Relaxed structures: Ag(001) on TaN-ended Ta2N(10−11) (ε-Fe2N structure)

The metal film is strained to fit the substrate, and the learned potential PET-MAD placed it. DFT then relaxed the substrate's upper half and the film's two nearest planes, with the rest of the film rigid.

The substrate's slab alone (36 N and 72 Ta atoms), relaxed in r2SCAN+rVV10:
108
Lattice="-9.1474 -4.9132 0 10.5718 -9.8264 0 0 0 28.4548" pbc="T T F"
Ta 1.216 -13.109 5.5
Ta -4.07 -8.196 5.5
Ta 3.146 -8.196 5.5
Ta -2.14 -3.283 5.5
Ta 0.526 -7.703 5.998
Ta 7.742 -7.703 5.998
Ta -4.76 -2.789 5.998
Ta 2.456 -2.789 5.998
Ta 3.503 -10.792 6.497
Ta -1.783 -5.879 6.497
Ta 5.434 -5.879 6.497
Ta 0.148 -0.966 6.497
N -1.655 -10.675 6.634
N 5.561 -10.675 6.634
N -6.941 -5.761 6.634
N 0.276 -5.761 6.634
Ta 0.439 -10.612 6.986
Ta 7.656 -10.612 6.986
Ta -4.847 -5.699 6.986
Ta 2.37 -5.699 6.986
N 1.936 -12.081 7.172
N -3.35 -7.167 7.172
N 3.867 -7.167 7.172
N -1.419 -2.254 7.172
Ta 3.388 -13.643 7.468
Ta -1.898 -8.73 7.468
Ta 5.319 -8.73 7.468
Ta 0.033 -3.817 7.468
N 0.245 -8.614 7.834
N 7.462 -8.614 7.834
N -5.041 -3.701 7.834
N 2.176 -3.701 7.834
Ta 0.462 -13.416 8.128
Ta -4.824 -8.503 8.128
Ta 2.393 -8.503 8.128
Ta -2.893 -3.59 8.128
Ta -1.878 -11.567 8.697
Ta 5.338 -11.567 8.697
Ta -7.164 -6.654 8.697
Ta 0.053 -6.654 8.697
Ta 2.388 -11.347 9.16
Ta -2.898 -6.433 9.16
Ta 4.319 -6.433 9.16
Ta -0.967 -1.52 9.16
Ta 0.046 -9.472 9.782
Ta 7.263 -9.472 9.782
Ta -5.24 -4.559 9.782
Ta 1.977 -4.559 9.782
N 2.184 -9.366 10.05
N 9.401 -9.366 10.05
N -3.102 -4.453 10.05
N 4.115 -4.453 10.05
Ta 2.405 -14.17 10.294
Ta -2.881 -9.257 10.294
Ta 4.336 -9.257 10.294
Ta -0.95 -4.344 10.294
N -1.411 -10.788 10.627
N 5.806 -10.788 10.627
N -6.697 -5.875 10.627
N 0.52 -5.875 10.627
Ta 0.039 -12.321 10.945
Ta -5.247 -7.408 10.945
Ta 1.97 -7.408 10.945
Ta -3.316 -2.494 10.945
N 2.168 -12.243 11.16
N -3.118 -7.33 11.16
N 4.099 -7.33 11.16
N -1.187 -2.416 11.16
Ta 4.302 -12.097 11.401
Ta -0.983 -7.183 11.401
Ta 6.233 -7.183 11.401
Ta 0.947 -2.27 11.401
Ta 2.02 -10.283 11.96
Ta 9.237 -10.283 11.96
Ta -3.266 -5.37 11.96
Ta 3.951 -5.37 11.96
Ta -1.091 -9.997 12.6
Ta 6.125 -9.997 12.6
Ta -6.377 -5.084 12.6
Ta 0.839 -5.084 12.6
Ta 1.96 -13.09 13.153
Ta -3.325 -8.177 13.153
Ta 3.891 -8.177 13.153
Ta -1.395 -3.264 13.153
N 4.094 -12.978 13.431
N -1.192 -8.065 13.431
N 6.025 -8.065 13.431
N 0.739 -3.151 13.431
Ta 0.944 -8.062 13.544
Ta 8.16 -8.062 13.544
Ta -4.343 -3.149 13.544
Ta 2.874 -3.149 13.544
N 2.496 -9.532 14.004
N 9.713 -9.532 14.004
N -2.79 -4.619 14.004
N 4.427 -4.619 14.004
Ta 3.989 -11.053 14.088
Ta -1.297 -6.14 14.088
Ta 5.92 -6.14 14.088
Ta 0.634 -1.227 14.088
Ta 0.867 -10.839 14.406
Ta 8.084 -10.839 14.406
Ta -4.419 -5.926 14.406
Ta 2.798 -5.926 14.406
N -1.176 -11.156 14.549
N 6.04 -11.156 14.549
N -6.462 -6.243 14.549
N 0.755 -6.243 14.549

The strained film alone (68 Ag atoms), relaxed in r2SCAN+rVV10:
68
Lattice="-9.1474 -4.9132 0 10.5718 -9.8264 0 0 0 28.4548" pbc="T T F"
Ag 0.593 -13.442 16.807
Ag 6.595 -11.13 16.807
Ag 3.737 -10.841 16.807
Ag 0.879 -10.552 16.807
Ag -1.979 -10.262 16.807
Ag 6.882 -8.239 16.807
Ag 4.024 -7.95 16.807
Ag 1.166 -7.661 16.807
Ag -1.692 -7.372 16.807
Ag -4.55 -7.083 16.807
Ag 4.311 -5.06 16.807
Ag 1.453 -4.771 16.807
Ag -1.405 -4.482 16.807
Ag -4.263 -4.193 16.807
Ag -7.121 -3.904 16.807
Ag 1.739 -1.881 16.807
Ag -1.119 -1.592 16.807
Ag 5.024 -12.43 18.804
Ag 2.166 -12.141 18.804
Ag -0.692 -11.852 18.804
Ag 8.168 -9.829 18.804
Ag 5.31 -9.539 18.804
Ag 2.452 -9.25 18.804
Ag -0.405 -8.961 18.804
Ag -3.264 -8.672 18.804
Ag 5.597 -6.649 18.804
Ag 2.739 -6.36 18.804
Ag -0.119 -6.071 18.804
Ag -2.977 -5.782 18.804
Ag -5.835 -5.493 18.804
Ag -8.693 -5.204 18.804
Ag 3.026 -3.47 18.804
Ag 0.168 -3.181 18.804
Ag -2.69 -2.892 18.804
Ag 0.596 -13.439 20.852
Ag 6.599 -11.127 20.852
Ag 3.741 -10.838 20.852
Ag 0.883 -10.549 20.852
Ag -1.976 -10.26 20.852
Ag 6.885 -8.237 20.852
Ag 4.027 -7.948 20.852
Ag 1.169 -7.659 20.852
Ag -1.689 -7.37 20.852
Ag -4.547 -7.081 20.852
Ag 4.314 -5.058 20.852
Ag 1.456 -4.769 20.852
Ag -1.402 -4.48 20.852
Ag -4.26 -4.191 20.852
Ag -7.118 -3.902 20.852
Ag 1.743 -1.879 20.852
Ag -1.115 -1.59 20.852
Ag 5.026 -12.428 22.89
Ag 2.168 -12.139 22.89
Ag -0.69 -11.85 22.89
Ag 8.171 -9.827 22.89
Ag 5.313 -9.538 22.89
Ag 2.455 -9.249 22.89
Ag -0.403 -8.96 22.89
Ag -3.261 -8.671 22.89
Ag 5.6 -6.648 22.89
Ag 2.742 -6.359 22.89
Ag -0.116 -6.07 22.89
Ag -2.974 -5.781 22.89
Ag -5.832 -5.492 22.89
Ag -8.69 -5.203 22.89
Ag 3.028 -3.468 22.89
Ag 0.17 -3.179 22.89
Ag -2.688 -2.89 22.89
